Relaxed surfaces of InPd5Al2 (Pbam)

Miller indices refer to the conventional cell with roughly a = 5.4 Å, b = 10.6 Å, c = 4.1 Å. A slab's termination, or an adsorbate's site, needn't be the most stable one. Unless it was free, the lattice is the bulk crystal's, which may come from another functional.

A (041) slab (16 Al, 8 In and 40 Pd atoms), relaxed in RPBE:
64
Lattice="5.6502 0 0 0 19.7671 0 0 0 21.6307" pbc="T T F"
In 5.584 6.364 6.955
In 2.891 16.247 6.955
Pd 4.552 8.861 7.279
Pd 3.923 18.745 7.279
Pd 2.39 1.388 7.397
Pd 5.189 1.498 7.423
Pd 0.435 11.271 7.397
Pd 3.286 11.382 7.423
Al 3.687 3.745 7.475
Pd 2.735 6.401 7.501
Al 4.789 13.628 7.475
Pd 0.09 16.285 7.501
Pd 1.145 4.02 7.566
Al 1.985 9.012 7.613
Pd 1.68 13.904 7.566
Al 0.84 18.896 7.613
Al 3.768 0.377 9.372
Pd 0.6 7.688 9.447
Al 4.708 10.261 9.372
Pd 2.226 17.571 9.447
Pd 4.529 5.378 9.554
Pd 3.946 15.262 9.554
In 5.581 2.897 9.674
In 2.894 12.78 9.674
Pd 1.205 0.508 9.759
Al 1.931 5.496 9.824
Pd 3.424 7.965 9.782
Pd 1.62 10.391 9.759
Al 0.894 15.38 9.824
Pd 5.052 17.848 9.782
Pd 2.713 2.978 9.879
Pd 0.112 12.862 9.879
Pd 0.599 4.315 11.848
Al 4.756 6.783 11.807
Pd 5.538 9.301 11.751
Pd 2.226 14.198 11.848
Al 3.719 16.667 11.807
Pd 2.937 19.185 11.751
Pd 4.446 1.888 11.872
Pd 4.03 11.772 11.872
In 2.756 9.383 11.957
In 0.069 19.266 11.957
Pd 1.704 6.901 12.077
Pd 1.121 16.785 12.077
Pd 3.425 4.592 12.184
Pd 5.051 14.475 12.184
Al 1.883 2.019 12.258
Al 0.943 11.902 12.258
Al 4.81 3.267 14.017
Al 3.665 13.151 14.017
Pd 5.561 5.878 14.129
Pd 3.97 8.259 14.064
Pd 2.915 15.762 14.129
Pd 4.505 18.143 14.064
Pd 0.461 0.898 14.207
Pd 3.26 1.008 14.234
Al 0.862 8.535 14.156
Pd 2.364 10.781 14.207
Pd 5.215 10.892 14.234
Al 1.963 18.418 14.156
Pd 1.727 3.418 14.351
Pd 1.098 13.302 14.351
In 2.759 5.916 14.676
In 0.066 15.799 14.676

A (041) slab with H added as an adsorbate (16 Al, 1 H, 8 In and 40 Pd atoms), relaxed in RPBE with the first 32 atoms held:
65
Lattice="5.6502 0 0 0 19.7671 0 0 0 21.6307" pbc="T T F"
In 5.584 6.364 5.705
In 2.891 16.247 5.705
Pd 4.552 8.861 6.029
Pd 3.923 18.745 6.029
Pd 2.39 1.388 6.147
Pd 0.435 11.271 6.147
Pd 5.189 1.498 6.173
Al 3.687 3.745 6.225
Pd 3.286 11.382 6.173
Al 4.789 13.628 6.225
Pd 1.145 4.02 6.316
Pd 2.735 6.401 6.251
Pd 1.68 13.904 6.316
Pd 0.09 16.285 6.251
Al 1.985 9.012 6.363
Al 0.84 18.896 6.363
Al 3.768 0.377 8.122
Al 4.708 10.261 8.122
Pd 0.6 7.688 8.197
Pd 2.226 17.571 8.197
Pd 4.529 5.378 8.304
Pd 3.946 15.262 8.304
In 5.581 2.897 8.424
In 2.894 12.78 8.424
Pd 1.205 0.508 8.509
Pd 3.424 7.965 8.532
Pd 1.62 10.391 8.509
Pd 5.052 17.848 8.532
Pd 2.713 2.978 8.629
Al 1.931 5.496 8.574
Pd 0.112 12.862 8.629
Al 0.894 15.38 8.574
Pd 5.535 9.318 10.5
Al 3.721 16.666 10.546
Pd 2.931 19.193 10.5
Pd 4.442 1.892 10.634
Pd 0.568 4.326 10.599
Al 4.741 6.794 10.562
Pd 4.025 11.782 10.627
Pd 2.232 14.201 10.6
In 2.755 9.386 10.706
In 0.066 19.275 10.71
Pd 1.683 6.912 10.821
Pd 1.117 16.789 10.817
Pd 3.392 4.599 10.914
Pd 5.059 14.474 10.933
Al 1.869 2.031 10.969
Al 0.941 11.907 11.006
Al 4.776 3.306 12.746
Pd 3.974 8.265 12.815
Al 3.664 13.157 12.767
Pd 4.512 18.154 12.811
Pd 5.549 5.882 12.887
Al 0.86 8.546 12.905
Pd 2.92 15.774 12.875
Al 1.961 18.371 12.877
Pd 0.394 0.942 12.991
Pd 3.185 0.986 12.998
Pd 2.368 10.793 12.954
Pd 5.219 10.896 12.985
Pd 1.718 3.42 13.092
Pd 1.1 13.309 13.102
In 2.739 5.932 13.414
In 0.068 15.805 13.425
H 1.802 1.748 13.944

A (041) slab with H added as an adsorbate (16 Al, 1 H, 8 In and 40 Pd atoms), relaxed in RPBE with the first 32 atoms held:
65
Lattice="5.6502 0 0 0 19.7671 0 0 0 21.6307" pbc="T T F"
In 5.584 6.364 5.705
In 2.891 16.247 5.705
Pd 4.552 8.861 6.029
Pd 3.923 18.745 6.029
Pd 2.39 1.388 6.147
Pd 0.435 11.271 6.147
Pd 5.189 1.498 6.173
Al 3.687 3.745 6.225
Pd 3.286 11.382 6.173
Al 4.789 13.628 6.225
Pd 1.145 4.02 6.316
Pd 2.735 6.401 6.251
Pd 1.68 13.904 6.316
Pd 0.09 16.285 6.251
Al 1.985 9.012 6.363
Al 0.84 18.896 6.363
Al 3.768 0.377 8.122
Al 4.708 10.261 8.122
Pd 0.6 7.688 8.197
Pd 2.226 17.571 8.197
Pd 4.529 5.378 8.304
Pd 3.946 15.262 8.304
In 5.581 2.897 8.424
In 2.894 12.78 8.424
Pd 1.205 0.508 8.509
Pd 3.424 7.965 8.532
Pd 1.62 10.391 8.509
Pd 5.052 17.848 8.532
Pd 2.713 2.978 8.629
Al 1.931 5.496 8.574
Pd 0.112 12.862 8.629
Al 0.894 15.38 8.574
Pd 5.54 9.304 10.498
Al 3.707 16.662 10.527
Pd 2.925 19.184 10.511
Pd 4.441 1.899 10.624
Pd 0.589 4.324 10.593
Al 4.748 6.788 10.555
Pd 4.034 11.769 10.616
Pd 2.242 14.211 10.61
In 2.758 9.381 10.703
In 0.034 19.268 10.717
Pd 1.697 6.905 10.819
Pd 1.126 16.81 10.823
Pd 3.414 4.596 10.929
Pd 5.063 14.481 10.928
Al 1.866 2.024 10.999
Al 0.949 11.902 11.001
Al 4.808 3.3 12.757
Pd 3.977 8.269 12.818
Al 3.699 13.12 12.768
Pd 5.557 5.892 12.878
Al 0.868 8.528 12.9
Pd 3.043 15.714 12.909
Pd 4.531 18.15 12.918
Al 1.932 18.526 12.881
Pd 0.424 0.929 12.961
Pd 3.239 1.053 12.983
Pd 2.376 10.774 12.954
Pd 5.231 10.888 12.98
Pd 1.716 3.439 13.094
Pd 1.132 13.279 13.11
In 0.211 15.796 13.348
In 2.756 5.929 13.419
H 3.227 17.267 13.845

A (201) slab (16 Al, 8 In and 40 Pd atoms), relaxed in RPBE:
64
Lattice="9.9329 0 0 0 11.126 0 0 0 22.0377" pbc="T T F"
In 6.625 0.088 7.073
In 1.659 5.475 7.073
Pd 1.376 8.214 7.244
Pd 6.343 8.475 7.244
Pd 4.05 6.784 7.402
Al 8.799 7.28 7.425
Al 3.833 9.409 7.425
Pd 9.016 9.905 7.402
Pd 6.639 5.668 7.691
Pd 1.673 11.02 7.691
Pd 6.871 2.689 7.832
Pd 1.905 2.874 7.832
Pd 4.35 1.333 7.929
Al 9.327 1.578 7.891
Al 4.361 3.985 7.891
Pd 9.317 4.23 7.929
Al 5.438 7.279 9.427
Al 0.471 9.41 9.427
Pd 0.611 6.701 9.569
Pd 7.894 8.316 9.607
Pd 2.928 8.373 9.607
Pd 5.577 9.988 9.569
Pd 8.153 0.021 9.856
Pd 3.187 5.542 9.856
In 3.141 0.011 9.973
Pd 0.791 1.435 9.972
Pd 5.757 4.128 9.972
In 8.107 5.552 9.973
Al 5.957 1.53 10.119
Al 0.991 4.033 10.119
Pd 3.317 2.716 10.288
Pd 8.283 2.847 10.288
Pd 4.719 8.279 11.749
Pd 9.685 8.41 11.749
Al 2.078 7.093 11.919
Al 7.044 9.596 11.919
In 4.894 5.574 12.065
Pd 7.244 6.998 12.066
Pd 2.278 9.691 12.066
In 9.861 11.115 12.065
Pd 9.815 5.584 12.181
Pd 4.848 11.105 12.181
Pd 0.141 2.753 12.43
Pd 5.107 2.81 12.43
Pd 7.424 1.138 12.469
Pd 2.458 4.425 12.469
Al 2.597 1.716 12.611
Al 7.564 3.847 12.611
Pd 3.685 6.896 14.108
Al 8.641 7.141 14.147
Al 3.675 9.548 14.147
Pd 8.651 9.793 14.108
Pd 1.164 8.252 14.206
Pd 6.13 8.437 14.206
Pd 1.396 0.105 14.347
Pd 6.362 5.457 14.347
Pd 3.985 1.221 14.636
Al 9.168 1.717 14.613
Al 4.202 3.846 14.613
Pd 8.952 4.342 14.636
Pd 6.659 2.651 14.794
Pd 1.692 2.912 14.794
In 1.41 5.651 14.965
In 6.376 11.038 14.965

A (201) slab with H added as an adsorbate (16 Al, 1 H, 8 In and 40 Pd atoms), relaxed in RPBE with the first 32 atoms held:
65
Lattice="9.9329 0 0 0 11.126 0 0 0 22.0377" pbc="T T F"
In 6.625 0.088 5.823
In 1.659 5.475 5.823
Pd 1.376 8.214 5.994
Pd 6.343 8.475 5.994
Pd 4.05 6.784 6.152
Al 8.799 7.28 6.175
Al 3.833 9.409 6.175
Pd 9.016 9.905 6.152
Pd 6.639 5.668 6.441
Pd 1.673 11.02 6.441
Al 9.327 1.578 6.641
Pd 6.871 2.689 6.582
Pd 1.905 2.874 6.582
Al 4.361 3.985 6.641
Pd 4.35 1.333 6.679
Pd 9.317 4.23 6.679
Al 5.438 7.279 8.177
Al 0.471 9.41 8.177
Pd 0.611 6.701 8.319
Pd 5.577 9.988 8.319
Pd 7.894 8.316 8.357
Pd 2.928 8.373 8.357
Pd 8.153 0.021 8.606
Pd 3.187 5.542 8.606
In 3.141 0.011 8.723
Pd 0.791 1.435 8.722
Pd 5.757 4.128 8.722
In 8.107 5.552 8.723
Al 5.957 1.53 8.869
Al 0.991 4.033 8.869
Pd 3.317 2.716 9.038
Pd 8.283 2.847 9.038
Pd 4.717 8.273 10.506
Pd 9.685 8.422 10.502
Al 2.085 7.094 10.667
Al 7.052 9.595 10.668
In 9.873 0.001 10.834
In 4.898 5.57 10.809
Pd 7.248 6.998 10.814
Pd 2.273 9.705 10.819
Pd 9.826 5.597 10.937
Pd 4.838 11.097 10.959
Pd 7.421 1.131 11.209
Pd 0.138 2.766 11.166
Pd 5.101 2.795 11.175
Pd 2.463 4.405 11.234
Al 2.598 1.699 11.353
Al 7.564 3.85 11.353
Pd 3.71 6.852 12.881
Al 8.651 7.145 12.894
Pd 1.179 8.214 12.946
Al 3.695 9.488 12.873
Pd 8.676 9.809 12.878
Pd 6.157 8.43 12.96
Pd 6.38 5.467 13.098
Pd 1.441 0.052 13.162
Al 9.142 1.702 13.34
Al 4.208 3.886 13.347
Pd 3.982 1.263 13.421
Pd 8.957 4.325 13.383
Pd 6.652 2.656 13.532
Pd 1.665 2.855 13.568
In 1.416 5.614 13.722
In 6.371 11.038 13.714
H 2.346 1.263 14.319

A (201) slab with H added as an adsorbate (16 Al, 1 H, 8 In and 40 Pd atoms), relaxed in RPBE with the first 32 atoms held:
65
Lattice="9.9329 0 0 0 11.126 0 0 0 22.0377" pbc="T T F"
In 6.625 0.088 5.823
In 1.659 5.475 5.823
Pd 1.376 8.214 5.994
Pd 6.343 8.475 5.994
Pd 4.05 6.784 6.152
Al 8.799 7.28 6.175
Al 3.833 9.409 6.175
Pd 9.016 9.905 6.152
Pd 6.639 5.668 6.441
Pd 1.673 11.02 6.441
Al 9.327 1.578 6.641
Pd 6.871 2.689 6.582
Pd 1.905 2.874 6.582
Al 4.361 3.985 6.641
Pd 4.35 1.333 6.679
Pd 9.317 4.23 6.679
Al 5.438 7.279 8.177
Al 0.471 9.41 8.177
Pd 0.611 6.701 8.319
Pd 5.577 9.988 8.319
Pd 7.894 8.316 8.357
Pd 2.928 8.373 8.357
Pd 8.153 0.021 8.606
Pd 3.187 5.542 8.606
In 3.141 0.011 8.723
Pd 0.791 1.435 8.722
Pd 5.757 4.128 8.722
In 8.107 5.552 8.723
Al 5.957 1.53 8.869
Al 0.991 4.033 8.869
Pd 3.317 2.716 9.038
Pd 8.283 2.847 9.038
Pd 4.726 8.281 10.489
Pd 9.707 8.409 10.502
Al 2.087 7.102 10.666
Al 7.045 9.603 10.664
In 4.908 5.576 10.81
Pd 7.261 7.006 10.819
Pd 2.293 9.709 10.83
In 9.864 11.115 10.825
Pd 9.824 5.59 10.935
Pd 4.851 11.109 10.934
Pd 7.437 1.125 11.231
Pd 0.148 2.746 11.19
Pd 5.127 2.806 11.174
Pd 2.465 4.429 11.214
Al 2.609 1.724 11.352
Al 7.582 3.848 11.371
Pd 3.686 6.919 12.834
Al 8.64 7.134 12.91
Pd 6.151 8.449 12.944
Al 3.694 9.554 12.909
Pd 8.678 9.796 12.94
Pd 1.204 8.3 13.045
Pd 6.352 5.466 13.098
Pd 1.332 0.133 13.181
Pd 3.961 1.205 13.379
Al 9.153 1.749 13.395
Al 4.204 3.838 13.35
Pd 8.952 4.37 13.401
Pd 6.661 2.661 13.545
Pd 1.703 2.926 13.539
In 1.424 5.661 13.7
In 6.366 11.048 13.731
H 0.389 9.806 13.795

A (201) slab with H added as an adsorbate (16 Al, 1 H, 8 In and 40 Pd atoms), relaxed in RPBE with the first 32 atoms held:
65
Lattice="9.9329 0 0 0 11.126 0 0 0 22.0377" pbc="T T F"
In 6.625 0.088 5.823
In 1.659 5.475 5.823
Pd 1.376 8.214 5.994
Pd 6.343 8.475 5.994
Pd 4.05 6.784 6.152
Al 8.799 7.28 6.175
Al 3.833 9.409 6.175
Pd 9.016 9.905 6.152
Pd 6.639 5.668 6.441
Pd 1.673 11.02 6.441
Al 9.327 1.578 6.641
Pd 6.871 2.689 6.582
Pd 1.905 2.874 6.582
Al 4.361 3.985 6.641
Pd 4.35 1.333 6.679
Pd 9.317 4.23 6.679
Al 5.438 7.279 8.177
Al 0.471 9.41 8.177
Pd 0.611 6.701 8.319
Pd 5.577 9.988 8.319
Pd 7.894 8.316 8.357
Pd 2.928 8.373 8.357
Pd 8.153 0.021 8.606
Pd 3.187 5.542 8.606
In 3.141 0.011 8.723
Pd 0.791 1.435 8.722
Pd 5.757 4.128 8.722
In 8.107 5.552 8.723
Al 5.957 1.53 8.869
Al 0.991 4.033 8.869
Pd 3.317 2.716 9.038
Pd 8.283 2.847 9.038
Pd 4.722 8.3 10.53
Pd 9.667 8.422 10.51
Al 7.042 9.599 10.643
Al 2.072 7.104 10.667
In 4.884 5.586 10.804
Pd 7.231 7.001 10.807
Pd 2.26 9.705 10.805
In 9.845 11.119 10.824
Pd 9.814 5.591 10.924
Pd 4.838 11.118 10.939
Pd 7.42 1.139 11.218
Pd 0.137 2.764 11.177
Pd 5.097 2.823 11.184
Pd 2.453 4.437 11.22
Al 2.583 1.72 11.355
Al 7.556 3.852 11.361
Pd 3.701 6.91 12.867
Al 8.667 7.102 12.862
Al 3.639 9.559 12.894
Pd 8.637 9.81 12.932
Pd 1.179 8.266 12.953
Pd 6.143 8.449 13.014
Pd 1.36 0.117 13.105
Pd 6.336 5.449 13.088
Pd 3.934 1.243 13.405
Al 9.156 1.747 13.374
Al 4.188 3.859 13.366
Pd 8.942 4.379 13.385
Pd 1.673 2.931 13.543
Pd 6.659 2.673 13.556
In 6.314 11.106 13.648
In 1.414 5.668 13.725
H 7.665 8.653 13.922
